Relaxed structures: P-3m1 PdTe2(0001) on P63/mmc C(0001)

7 cells of PdTe2(0001) on 19 of C(0001), with [1-540] along [7-810]; the film is strained by −0.2% and −0.2% in the plane and +0.5% along its normal. The learned potential PET-MAD placed the film on the substrate, for up to three pairs of terminations. DFT then relaxed up to 6 Å on each side of the interface, with the rest of the substrate held and the rest of the film rigid, and the same atoms of each slab alone.

The interface (152 C, 21 Pd and 42 Te atoms), relaxed in r2SCAN+rVV10:
215
Lattice="-1.228 -10.6348 0 8.596 -6.3809 0 0 0 40.32" pbc="T T F"
C 7.349 -15.602 6.628
C 6.121 -14.893 6.628
C 3.665 -13.475 6.628
C 6.121 -13.475 6.628
C 2.437 -12.766 6.628
C 4.893 -12.766 6.628
C 7.349 -12.766 6.628
C -0.019 -11.348 6.628
C 2.437 -11.348 6.628
C 4.893 -11.348 6.628
C 7.349 -11.348 6.628
C 1.209 -10.639 6.628
C 3.665 -10.639 6.628
C 6.121 -10.639 6.628
C 1.209 -9.221 6.628
C 3.665 -9.221 6.628
C 6.121 -9.221 6.628
C -0.019 -8.512 6.628
C 2.437 -8.512 6.628
C 4.893 -8.512 6.628
C 7.349 -8.512 6.628
C -0.019 -7.094 6.628
C 2.437 -7.094 6.628
C 4.893 -7.094 6.628
C 7.349 -7.094 6.628
C 1.209 -6.386 6.628
C 3.665 -6.386 6.628
C 6.121 -6.386 6.628
C 8.577 -6.386 6.628
C 1.209 -4.967 6.628
C 3.665 -4.967 6.628
C 6.121 -4.967 6.628
C -0.019 -4.259 6.628
C 2.437 -4.259 6.628
C 4.893 -4.259 6.628
C -0.019 -2.84 6.628
C 2.437 -2.84 6.628
C 1.209 -2.132 6.628
C 6.134 -14.891 10.131
C 4.906 -14.182 10.131
C 7.362 -14.182 10.131
C 2.45 -12.764 10.131
C 4.906 -12.764 10.131
C 7.362 -12.764 10.131
C 1.222 -12.055 10.131
C 3.678 -12.055 10.131
C 6.134 -12.055 10.131
C 1.222 -10.637 10.131
C 3.678 -10.637 10.131
C 6.134 -10.637 10.131
C -0.006 -9.928 10.131
C 2.45 -9.928 10.131
C 4.906 -9.928 10.131
C 7.362 -9.928 10.131
C -0.006 -8.51 10.131
C 2.45 -8.51 10.131
C 4.906 -8.51 10.131
C 7.362 -8.51 10.131
C 1.222 -7.801 10.131
C 3.678 -7.801 10.131
C 6.134 -7.801 10.131
C 1.222 -6.383 10.131
C 3.678 -6.383 10.131
C 6.134 -6.383 10.131
C 8.59 -6.383 10.131
C -0.006 -5.674 10.131
C 2.45 -5.674 10.131
C 4.906 -5.674 10.131
C 7.362 -5.674 10.131
C -0.006 -4.256 10.131
C 2.45 -4.256 10.131
C 4.906 -4.256 10.131
C 1.222 -3.547 10.131
C 3.678 -3.547 10.131
C 1.222 -2.129 10.131
C -0.006 -1.42 10.131
C 7.351 -16.976 13.53
C 7.353 -15.561 13.534
C 6.124 -14.849 13.535
C 3.668 -13.433 13.534
C 6.124 -13.434 13.533
C 2.438 -12.722 13.533
C 4.895 -12.722 13.531
C 7.351 -12.723 13.533
C -0.015 -11.307 13.531
C 2.44 -11.306 13.533
C 4.897 -11.306 13.531
C 7.353 -11.307 13.53
C 1.211 -10.595 13.531
C 3.667 -10.596 13.533
C 6.124 -10.596 13.531
C 1.212 -9.18 13.532
C 3.668 -9.18 13.534
C 6.124 -9.18 13.534
C -0.017 -8.469 13.533
C 2.439 -8.469 13.533
C 4.895 -8.469 13.534
C 7.351 -8.469 13.533
C -0.016 -7.053 13.535
C 2.441 -7.053 13.533
C 4.897 -7.053 13.532
C 7.353 -7.053 13.534
C 1.211 -6.342 13.532
C 3.668 -6.342 13.53
C 6.124 -6.342 13.533
C 1.213 -4.926 13.533
C 3.669 -4.926 13.531
C 6.125 -4.926 13.532
C -0.016 -4.215 13.533
C 2.44 -4.215 13.534
C 4.896 -4.214 13.532
C -0.016 -2.799 13.533
C 2.44 -2.799 13.535
C 1.211 -2.088 13.533
C 6.175 -14.809 16.921
C 4.946 -14.098 16.922
C 7.402 -14.097 16.923
C 2.49 -12.68 16.922
C 4.947 -12.682 16.922
C 7.403 -12.681 16.922
C 1.26 -11.969 16.922
C 3.719 -11.97 16.923
C 6.174 -11.97 16.922
C -1.193 -10.555 16.917
C 1.263 -10.553 16.92
C 3.719 -10.554 16.924
C 6.175 -10.555 16.919
C 0.034 -9.843 16.922
C 2.49 -9.843 16.925
C 4.946 -9.843 16.918
C 7.401 -9.843 16.927
C 0.035 -8.427 16.92
C 2.49 -8.427 16.919
C 4.947 -8.427 16.915
C 7.4 -8.427 16.925
C 1.262 -7.716 16.922
C 3.717 -7.716 16.919
C 6.172 -7.715 16.922
C 1.263 -6.3 16.919
C 3.72 -6.301 16.924
C 6.173 -6.299 16.919
C 0.034 -5.589 16.918
C 2.49 -5.589 16.925
C 4.945 -5.587 16.925
C 7.401 -5.59 16.919
C 0.034 -4.173 16.92
C 2.49 -4.172 16.923
C 4.946 -4.172 16.922
C 1.26 -3.462 16.919
C 3.717 -3.46 16.927
C 1.262 -2.047 16.92
C 0.033 -1.336 16.921
Te 5.892 -12.674 20.534
Te 2.034 -11.454 20.53
Te 5.013 -8.721 20.533
Te 1.15 -7.504 20.538
Te 7.991 -5.988 20.539
Te 4.131 -4.769 20.527
Te 0.273 -3.552 20.534
Pd 7.472 -14.386 21.914
Pd 3.614 -13.171 21.907
Pd 6.594 -10.435 21.91
Pd 2.738 -9.219 21.91
Pd 5.712 -6.483 21.909
Pd 1.86 -5.266 21.909
Pd 0.985 -1.319 21.91
Te 5.197 -14.89 23.257
Te 4.321 -10.94 23.256
Te 0.465 -9.723 23.257
Te 7.304 -8.201 23.252
Te 3.441 -6.987 23.258
Te -0.413 -5.772 23.256
Te 2.57 -3.038 23.257
Te 5.836 -12.63 25.698
Te 1.977 -11.415 25.698
Te 4.959 -8.68 25.698
Te 1.099 -7.465 25.698
Te 7.941 -5.946 25.698
Te 4.082 -4.73 25.698
Te 0.222 -3.515 25.698
Pd 7.415 -14.352 27.072
Pd 3.556 -13.137 27.072
Pd 6.538 -10.402 27.072
Pd 2.678 -9.187 27.072
Pd 5.661 -6.452 27.072
Pd 1.801 -5.237 27.072
Pd 0.924 -1.287 27.072
Te 5.134 -14.859 28.446
Te 4.257 -10.909 28.446
Te 0.398 -9.693 28.446
Te 7.239 -8.174 28.446
Te 3.38 -6.959 28.446
Te -0.479 -5.743 28.446
Te 2.503 -3.008 28.446
Te 5.832 -12.639 30.909
Te 1.973 -11.423 30.909
Te 4.955 -8.688 30.909
Te 1.095 -7.473 30.909
Te 7.937 -5.954 30.909
Te 4.078 -4.738 30.909
Te 0.218 -3.523 30.909
Pd 7.412 -14.36 32.259
Pd 3.553 -13.144 32.259
Pd 6.535 -10.409 32.259
Pd 2.676 -9.194 32.259
Pd 5.658 -6.459 32.259
Pd 1.799 -5.244 32.259
Pd 0.922 -1.294 32.259
Te 5.132 -14.866 33.635
Te 4.255 -10.916 33.635
Te 0.396 -9.701 33.635
Te 7.237 -8.182 33.635
Te 3.378 -6.966 33.635
Te -0.481 -5.751 33.635
Te 2.501 -3.016 33.635

The strained slab of P-3m1 PdTe2(0001) alone (21 Pd and 42 Te atoms), relaxed in r2SCAN+rVV10:
63
Lattice="-1.228 -10.6348 0 8.596 -6.3809 0 0 0 26.88" pbc="T T F"
Te 5.89 -12.661 6.88
Te 2.031 -11.445 6.88
Te 5.014 -8.711 6.88
Te 1.154 -7.496 6.88
Te 7.997 -5.972 6.881
Te 4.137 -4.76 6.88
Te 0.277 -3.545 6.879
Pd 7.469 -14.383 8.254
Pd 3.609 -13.167 8.253
Pd 6.592 -10.432 8.252
Pd 2.733 -9.217 8.252
Pd 5.715 -6.482 8.252
Pd 1.855 -5.268 8.252
Pd 0.978 -1.317 8.252
Te 5.188 -14.889 9.601
Te 4.311 -10.939 9.599
Te 0.452 -9.723 9.6
Te 7.293 -8.203 9.599
Te 3.434 -6.988 9.599
Te -0.426 -5.772 9.601
Te 2.556 -3.038 9.599
Te 5.893 -12.662 12.064
Te 2.034 -11.446 12.064
Te 5.016 -8.712 12.064
Te 1.156 -7.496 12.064
Te 7.998 -5.977 12.064
Te 4.139 -4.762 12.064
Te 0.279 -3.546 12.064
Pd 7.472 -14.383 13.438
Pd 3.612 -13.168 13.438
Pd 6.595 -10.433 13.438
Pd 2.735 -9.218 13.438
Pd 5.718 -6.483 13.438
Pd 1.858 -5.268 13.438
Pd 0.981 -1.318 13.438
Te 5.191 -14.89 14.812
Te 4.314 -10.94 14.812
Te 0.455 -9.724 14.812
Te 7.296 -8.205 14.812
Te 3.437 -6.99 14.812
Te -0.422 -5.774 14.812
Te 2.56 -3.04 14.812
Te 5.889 -12.67 17.276
Te 2.03 -11.454 17.276
Te 5.012 -8.72 17.276
Te 1.152 -7.504 17.276
Te 7.994 -5.985 17.276
Te 4.135 -4.77 17.276
Te 0.275 -3.554 17.276
Pd 7.469 -14.391 18.625
Pd 3.61 -13.175 18.625
Pd 6.592 -10.441 18.625
Pd 2.733 -9.225 18.625
Pd 5.715 -6.491 18.625
Pd 1.856 -5.275 18.625
Pd 0.978 -1.325 18.625
Te 5.189 -14.898 20.001
Te 4.312 -10.947 20.001
Te 0.453 -9.732 20.001
Te 7.294 -8.213 20.001
Te 3.435 -6.997 20.001
Te -0.424 -5.782 20.001
Te 2.558 -3.047 20.001
